Relaxed structures from a DFT study of gaseous Zn(SiMe3); name: (trimethylsilyl)zinc

They can include metastable forms and fragments. An ion may have rearranged or come apart. Learned potentials proposed many of the starting structures.

The neutral form of Zn(SiMe3) (3 C, 9 H, 1 Si and 1 Zn atoms, doublet), relaxed in ωB97X-D3(BJ):
14
pbc="F F F"
Zn -2.598 -0.772 1.244
C -0.267 1.755 0.098
Si -0.401 -0.12 0.191
C 1.026 -0.785 1.222
C -0.283 -0.829 -1.548
H 0.693 2.051 -0.36
H -0.317 2.211 1.1
H -1.078 2.187 -0.51
H 0.993 -1.884 1.291
H 1.003 -0.382 2.247
H 1.992 -0.503 0.769
H -0.344 -1.929 -1.539
H 0.677 -0.547 -2.014
H -1.094 -0.452 -2.191

The cation of Zn(SiMe3) (3 C, 9 H, 1 Si and 1 Zn atoms, charge +1, singlet), relaxed in ωB97X-D3(BJ):
14
pbc="F F F"
Zn -2.406 -0.718 1.163
C -0.289 1.791 0.112
Si -0.168 -0.05 0.081
C 1.037 -0.81 1.254
C -0.317 -0.852 -1.574
H 0.639 2.188 -0.339
H -0.358 2.19 1.134
H -1.134 2.166 -0.484
H 0.942 -1.904 1.303
H 0.958 -0.39 2.267
H 2.051 -0.58 0.876
H -0.402 -1.947 -1.503
H 0.609 -0.625 -2.133
H -1.162 -0.458 -2.157

The anion of Zn(SiMe3) (3 C, 9 H, 1 Si and 1 Zn atoms, charge -1, singlet), relaxed in ωB97X-D3(BJ):
14
pbc="F F F"
Zn -2.897 -0.874 1.393
C -0.236 1.717 0.088
Si -0.565 -0.167 0.275
C 1.028 -0.758 1.175
C -0.264 -0.799 -1.516
H 0.744 1.919 -0.387
H -0.246 2.221 1.071
H -1.016 2.196 -0.53
H 1.054 -1.86 1.251
H 1.072 -0.36 2.204
H 1.945 -0.433 0.646
H -0.293 -1.903 -1.556
H 0.718 -0.471 -1.909
H -1.045 -0.429 -2.203
